Relaxed crystal structures

Tm2S3 (P21/m), relaxed in r2SCAN:
{"group": "P2_1/m", "cell": {"a": 10.858, "b": 3.869, "c": 11.106, "beta": 108.9}, "sites": [["Tm", "2e", 0.0436, 0.25, 0.1903], ["Tm", "2e", 0.1609, 0.25, 0.5835], ["Tm", "2e", 0.4325, 0.25, 0.3318], ["Tm", "2e", 0.6827, 0.25, 0.0031], ["S", "2e", 0.1102, 0.25, 0.9626], ["S", "2e", 0.3975, 0.25, 0.5632], ["S", "2e", 0.477, 0.25, 0.1133], ["S", "2e", 0.7454, 0.25, 0.7766], ["S", "2e", 0.8084, 0.25, 0.2506], ["S", "2e", 0.9189, 0.25, 0.5983]]}

KTmS2 (R-3m), relaxed in r2SCAN:
{"group": "R-3m", "cell": {"a": 3.976, "c": 21.903}, "sites": [["K", "3a", 0, 0, 0], ["Tm", "3b", 0, 0, 0.5], ["S", "6c", 0, 0, 0.2333]]}

TmSF (P63/mmc), relaxed in r2SCAN:
{"group": "P6_3/mmc", "cell": {"a": 3.958, "c": 16.538}, "sites": [["Tm", "2a", 0, 0, 0], ["Tm", "2c", "1/3", "2/3", 0.25], ["S", "4f", "1/3", "2/3", 0.0865], ["F", "2b", 0, 0, 0.25], ["F", "2d", "1/3", "2/3", 0.75]]}

KTm2PS2 (P-3m1), relaxed in r2SCAN:
{"group": "P-3m1", "cell": {"a": 3.964, "c": 10.539}, "sites": [["K", "1a", 0, 0, 0], ["S", "2d", "1/3", "2/3", 0.2082], ["Tm", "2d", "2/3", "1/3", 0.3457], ["P", "1b", 0, 0, 0.5]]}

CsTmS2 (P63/mmc), relaxed in r2SCAN:
{"group": "P6_3/mmc", "cell": {"a": 4.02, "c": 16.055}, "sites": [["Tm", "2a", 0, 0, 0], ["Cs", "2d", "1/3", "2/3", 0.75], ["S", "4f", "1/3", "2/3", 0.0898]]}

LiTm2PS2 (R3m), relaxed in r2SCAN:
{"group": "R3m", "cell": {"a": 3.916, "c": 29.336}, "sites": [["S", "3a", 0, 0, 0], ["Tm", "3a", 0, 0, 0.3799], ["P", "3a", 0, 0, 0.7716], ["Tm", "3a", 0, 0, 0.1583], ["S", "3a", 0, 0, 0.5451], ["Li", "3a", 0, 0, 0.9194]]}

LiTm2PS2 (R3m), relaxed in r2SCAN:
{"group": "R3m", "cell": {"a": 3.915, "c": 58.657}, "sites": [["S", "3a", 0, 0, 0], ["Tm", "3a", 0, 0, 0.6901], ["S", "3a", 0, 0, 0.3839], ["Li", "3a", 0, 0, 0.0711], ["S", "3a", 0, 0, 0.1114], ["Tm", "3a", 0, 0, 0.8014], ["P", "3a", 0, 0, 0.4972], ["Tm", "3a", 0, 0, 0.1904], ["P", "3a", 0, 0, 0.8858], ["Tm", "3a", 0, 0, 0.5792], ["S", "3a", 0, 0, 0.2726], ["Li", "3a", 0, 0, 0.9597]]}

TmPS (Pnma), relaxed in r2SCAN:
{"group": "Pnma", "cell": {"a": 5.275, "b": 5.248, "c": 16.491}, "sites": [["Tm", "4c", 0.988, 0.25, 0.1462], ["Tm", "4c", 0.4854, 0.75, 0.1383], ["S", "4c", 0.4912, 0.25, 0.1846], ["S", "4c", 0.9869, 0.75, 0.1889], ["P", "8d", 0.2097, 0.0354, 0.0026]]}

Li2Tm3PS4 (R3m), relaxed in r2SCAN:
{"group": "R3m", "cell": {"a": 3.909, "c": 48.971}, "sites": [["S", "3a", 0, 0, 0], ["Tm", "3a", 0, 0, 0.6947], ["S", "3a", 0, 0, 0.394], ["Li", "3a", 0, 0, 0.0851], ["S", "3a", 0, 0, 0.1335], ["Tm", "3a", 0, 0, 0.4947], ["P", "3a", 0, 0, 0.8631], ["Tm", "3a", 0, 0, 0.2284], ["S", "3a", 0, 0, 0.5939], ["Li", "3a", 0, 0, 0.9516]]}

Li2Tm3PS4 (R-3m), relaxed in r2SCAN:
{"group": "R-3m", "cell": {"a": 3.871, "c": 46.525}, "sites": [["Tm", "3a", 0, 0, 0], ["S", "6c", 0, 0, 0.699], ["Li", "6c", 0, 0, 0.3992], ["S", "6c", 0, 0, 0.0992], ["Tm", "6c", 0, 0, 0.7979], ["P", "3b", 0, 0, 0.5]]}

Li2Tm3PS4 (P3m1), relaxed in r2SCAN:
{"group": "P3m1", "cell": {"a": 3.891, "c": 15.954}, "sites": [["S", "1a", 0, 0, 0], ["Tm", "1b", "1/3", "2/3", 0.0883], ["S", "1c", "2/3", "1/3", 0.1866], ["Li", "1a", 0, 0, 0.2718], ["S", "1b", "1/3", "2/3", 0.3825], ["Tm", "1c", "2/3", "1/3", 0.4716], ["P", "1a", 0, 0, 0.5779], ["Tm", "1b", "1/3", "2/3", 0.6778], ["S", "1c", "2/3", "1/3", 0.7751], ["Li", "1a", 0, 0, 0.8542]]}
